Relaxed crystal structures

YAlGe (Pnma), relaxed in r2SCAN:
{"group": "Pnma", "cell": {"a": 6.955, "b": 4.101, "c": 8.504}, "sites": [["Y", "4c", 0.0148, 0.25, 0.1766], ["Al", "4c", 0.171, 0.25, 0.576], ["Ge", "4c", 0.2879, 0.25, 0.8887]]}

LaAlGe (I41md), relaxed in PBEsol:
{"group": "I4_1md", "cell": {"a": 4.309, "c": 14.74}, "sites": [["La", "4a", 0, 0, 0], ["Al", "4a", 0, 0, 0.4163], ["Ge", "4a", 0, 0, 0.583]]}

CeAlGe (I41md), relaxed in r2SCAN:
{"group": "I4_1md", "cell": {"a": 4.276, "c": 14.849}, "sites": [["Ce", "4a", 0, 0, 0], ["Al", "4a", 0, 0, 0.4165], ["Ge", "4a", 0, 0, 0.5823]]}

LaAlGe (P-6m2), relaxed in r2SCAN:
{"group": "P-6m2", "cell": {"a": 4.288, "c": 4.46}, "sites": [["La", "1a", 0, 0, 0], ["Al", "1d", "1/3", "2/3", 0.5], ["Ge", "1f", "2/3", "1/3", 0.5]]}

AcAlGe (P-6m2), relaxed in r2SCAN:
{"group": "P-6m2", "cell": {"a": 4.34, "c": 4.749}, "sites": [["Ac", "1a", 0, 0, 0], ["Al", "1d", "1/3", "2/3", 0.5], ["Ge", "1f", "2/3", "1/3", 0.5]]}

LaAlGe (P42mc), relaxed in r2SCAN:
{"group": "P4_2mc", "cell": {"a": 4.365, "c": 14.833}, "sites": [["La", "2a", 0, 0, 0], ["La", "2c", 0, 0.5, 0.7506], ["Al", "2b", 0.5, 0.5, 0.9176], ["Ge", "2b", 0.5, 0.5, 0.0842], ["Al", "2c", 0, 0.5, 0.1671], ["Ge", "2c", 0, 0.5, 0.3343]]}
